Relaxed surfaces of MnPd3Cu4 (Im-3m)

Miller indices refer to the conventional cell with roughly a = 5.9 Å. A slab's termination, or an adsorbate's site, needn't be the most stable one. Unless it was free, the lattice is the bulk crystal's, which may come from another functional.

A (110) slab (12 Cu, 3 Mn and 9 Pd atoms, net moment 14.4 μB), relaxed in r2SCAN with the first 8 atoms held:
24
Lattice="5.1616 0 0 -1.7205 4.8664 0 0 0 24.816" pbc="T T F"
Cu 0.86 1.217 11.354
Pd 3.441 1.217 11.354
Pd 0 3.65 11.354
Cu 2.581 3.65 11.354
Mn 0 0 13.462
Cu 2.581 0 13.462
Cu -0.86 2.433 13.462
Pd 1.721 2.433 13.462
Cu 0.802 1.134 7.129
Cu 2.64 3.733 7.129
Pd 3.363 1.272 7.22
Pd 0.078 3.595 7.22
Mn 1.721 2.433 9.167
Pd 0 0 9.256
Cu 2.581 0 9.268
Cu -0.86 2.433 9.268
Cu 0.876 1.239 15.579
Pd 3.454 1.208 15.561
Cu 2.565 3.627 15.579
Pd -0.013 3.659 15.561
Pd 0 0 17.628
Cu 2.581 0 17.639
Cu -0.86 2.433 17.639
Mn 1.721 2.433 17.711

A (211) slab (20 Cu, 5 Mn and 15 Pd atoms, net moment 24.4 μB), relaxed in r2SCAN with the first 16 atoms held:
40
Lattice="5.1616 0 0 0 8.4288 0 0 0 25.2294" pbc="T T F"
Pd 0 0 10.79
Cu 2.581 0 10.79
Mn 0 4.214 10.79
Cu 2.581 4.214 10.79
Cu 0.86 2.107 12.006
Pd 3.441 2.107 12.006
Cu 0.86 6.322 12.006
Pd 3.441 6.322 12.006
Mn 1.721 0 13.223
Cu 4.301 0 13.223
Pd 1.721 4.214 13.223
Cu 4.301 4.214 13.223
Pd 0 2.107 14.44
Cu 2.581 2.107 14.44
Pd 0 6.322 14.44
Cu 2.581 6.322 14.44
Cu 2.534 2.084 7.308
Pd 5.113 2.06 7.313
Cu 2.534 6.345 7.308
Pd 5.113 6.369 7.313
Cu 1.234 0 8.181
Mn 3.77 0 8.215
Cu 1.051 4.214 8.223
Pd 3.597 4.214 8.337
Pd 1.606 2.127 9.625
Cu 4.172 2.101 9.623
Pd 1.606 6.301 9.625
Cu 4.172 6.327 9.623
Cu 0.892 0 15.576
Pd 3.481 0 15.599
Cu 1.123 4.214 15.63
Mn 3.687 4.214 15.624
Pd 1.555 2.03 16.946
Pd 1.555 6.399 16.946
Cu 4.088 2.048 17.052
Cu 4.088 6.38 17.052
Cu 2.595 4.214 17.849
Pd 5.148 4.214 17.841
Mn 0.185 0 18.021
Cu 2.769 0 17.973

A (321) slab (28 Cu, 7 Mn and 21 Pd atoms, net moment 33.8 μB), relaxed in r2SCAN with the first 20 atoms held:
56
Lattice="5.1616 0 0 -1.7205 12.8752 0 0 0 25.4303" pbc="T T F"
Pd 1.721 0.92 11.122
Cu 4.301 0.92 11.122
Cu 0.86 7.357 11.122
Mn 3.441 7.357 11.122
Pd 1.721 5.058 11.919
Cu 4.301 5.058 11.919
Cu 0.86 11.496 11.919
Pd 3.441 11.496 11.919
Mn 0 2.759 12.715
Cu 2.581 2.759 12.715
Cu -0.86 9.197 12.715
Pd 1.721 9.197 12.715
Cu 0.86 0.46 13.512
Pd 3.441 0.46 13.512
Pd 0 6.897 13.512
Cu 2.581 6.897 13.512
Cu 0.86 4.598 14.308
Pd 3.441 4.598 14.308
Mn 0 11.036 14.308
Cu 2.581 11.036 14.308
Pd -0.007 12.354 7.382
Cu 2.546 12.412 7.377
Mn 1.551 3.708 8.014
Cu 0.896 10.036 7.956
Pd 3.447 10.082 8.004
Cu 4.131 3.701 8.07
Cu 2.793 1.489 8.536
Pd 0.172 1.5 8.659
Cu -0.753 7.766 8.742
Pd 1.843 7.791 8.832
Cu 2.806 5.51 9.394
Pd 0.184 5.502 9.476
Mn 1.47 11.971 9.548
Cu -1.125 11.996 9.564
Pd -0.054 9.666 10.316
Cu 2.529 9.71 10.329
Cu 0.826 3.213 10.403
Pd 3.4 3.198 10.381
Cu 4.292 2.248 15.133
Pd 1.714 2.313 15.121
Cu 1.011 8.767 15.073
Pd 3.576 8.788 15.067
Pd -1.577 12.812 15.828
Cu 2.736 0.039 15.856
Mn 1.291 6.424 16.016
Cu 3.843 6.408 16.098
Pd -0.144 4.148 16.644
Cu 2.441 4.235 16.645
Pd 1.602 10.608 16.746
Cu -1.003 10.568 16.879
Pd 0.021 8.265 17.321
Cu 2.59 8.282 17.305
Cu 0.656 1.862 17.444
Mn 3.257 1.95 17.54
Pd 0.122 12.601 18.133
Cu 2.687 12.584 18.125

A (100) slab (16 Cu, 4 Mn and 12 Pd atoms, net moment 19.3 μB), relaxed in r2SCAN with the first 16 atoms held:
32
Lattice="5.9601 0 0 0 5.9601 0 0 0 24.7101" pbc="T T F"
Cu 1.49 1.49 10.12
Cu 4.47 1.49 10.12
Cu 1.49 4.47 10.12
Cu 4.47 4.47 10.12
Mn 0 0 11.61
Pd 2.98 0 11.61
Pd 0 2.98 11.61
Pd 2.98 2.98 11.61
Cu 1.49 1.49 13.1
Cu 4.47 1.49 13.1
Cu 1.49 4.47 13.1
Cu 4.47 4.47 13.1
Pd 0 0 14.59
Pd 2.98 0 14.59
Pd 0 2.98 14.59
Mn 2.98 2.98 14.59
Cu 1.57 1.57 7.208
Cu 4.39 1.57 7.208
Cu 1.57 4.39 7.208
Cu 4.39 4.39 7.208
Pd 0 0 8.582
Pd 2.98 0 8.611
Pd 0 2.98 8.611
Mn 2.98 2.98 8.695
Cu 1.451 1.451 16.106
Cu 4.509 1.451 16.106
Cu 1.451 4.509 16.106
Cu 4.509 4.509 16.106
Pd 2.98 2.98 17.411
Pd 2.98 0 17.539
Pd 0 2.98 17.539
Mn 0 0 17.68
